Relaxed surfaces of C4Zr4O3Hf2 (P21/m)

Miller indices refer to the conventional cell with roughly a = 5.7 Å, b = 3.3 Å, c = 16.7 Å, beta = 96.6°. A slab's termination, or an adsorbate's site, needn't be the most stable one. Unless it was free, the lattice is the bulk crystal's, which may come from another functional.

A (001) slab (8 C, 4 Hf, 6 O and 8 Zr atoms), relaxed in r2SCAN:
26
Lattice="3.3317 0 0 0 5.7667 0 0 0 30.2578" pbc="T T F"
O 0.833 1.47 7.469
O 2.499 4.32 7.479
Hf 2.499 0.485 8.378
Hf 0.833 3.377 8.361
C 0.833 5.317 9.727
C 2.499 2.397 9.752
Zr 0.833 1.493 11.046
Zr 2.499 4.3 11.09
O 2.499 0.486 12.411
C 0.833 3.369 12.42
Zr 2.499 2.434 13.791
Zr 0.833 5.238 13.846
C 0.833 1.42 15.146
C 2.499 4.347 15.112
Zr 2.499 0.529 16.412
Zr 0.833 3.332 16.467
C 2.499 2.398 17.838
O 0.833 5.281 17.847
Zr 0.833 1.467 19.168
Zr 2.499 4.274 19.211
C 2.499 0.45 20.531
C 0.833 3.37 20.506
Hf 2.499 2.389 21.897
Hf 0.833 5.282 21.88
O 0.833 1.447 22.779
O 2.499 4.297 22.789

A (001) slab with H added as an adsorbate (16 C, 1 H, 8 Hf, 12 O and 16 Zr atoms), relaxed in r2SCAN with the first 28 atoms held:
53
Lattice="3.3317 5.7667 0 -3.3317 5.7667 0 0 0 30.2578" pbc="T T F"
O 0.833 1.47 6.219
O -0.833 4.32 6.229
O 0.833 7.236 6.219
O -0.833 10.086 6.229
Hf 0.833 3.377 7.111
Hf -0.833 6.251 7.128
Hf 2.499 6.251 7.128
Hf 0.833 9.144 7.111
C -0.833 2.397 8.502
C -2.499 5.317 8.477
C 0.833 5.317 8.477
C -0.833 8.164 8.502
Zr 0.833 1.493 9.796
Zr -0.833 4.3 9.84
Zr 0.833 7.259 9.796
Zr -0.833 10.067 9.84
C 0.833 3.369 11.17
O -0.833 6.252 11.161
O 2.499 6.252 11.161
C 0.833 9.135 11.17
Zr -0.833 2.434 12.541
Zr -0.833 8.201 12.541
Zr -2.499 5.238 12.596
Zr 0.833 5.238 12.596
C -0.833 4.347 13.862
C 2.499 4.347 13.862
C -2.499 7.186 13.896
C 0.833 7.186 13.896
Zr 0.832 3.328 15.219
Zr -0.833 6.29 15.159
Zr 2.499 6.296 15.175
Zr 0.834 9.095 15.219
C -0.833 2.394 16.573
O -2.506 5.28 16.589
O 0.84 5.28 16.589
C -0.833 8.17 16.584
Zr 0.828 1.476 17.905
Zr -0.833 4.272 17.943
Zr 0.837 7.243 17.905
Zr -0.833 10.044 17.988
C 0.842 3.378 19.284
C -0.833 6.227 19.3
C 2.499 6.208 19.302
C 0.824 9.145 19.284
Hf -0.833 2.395 20.64
Hf -2.435 5.319 20.563
Hf 0.769 5.319 20.563
Hf -0.833 8.084 20.565
O 0.832 1.452 21.554
O -0.833 4.315 21.562
O 0.834 7.219 21.554
O -0.833 10.078 21.757
H -0.833 10.071 22.721
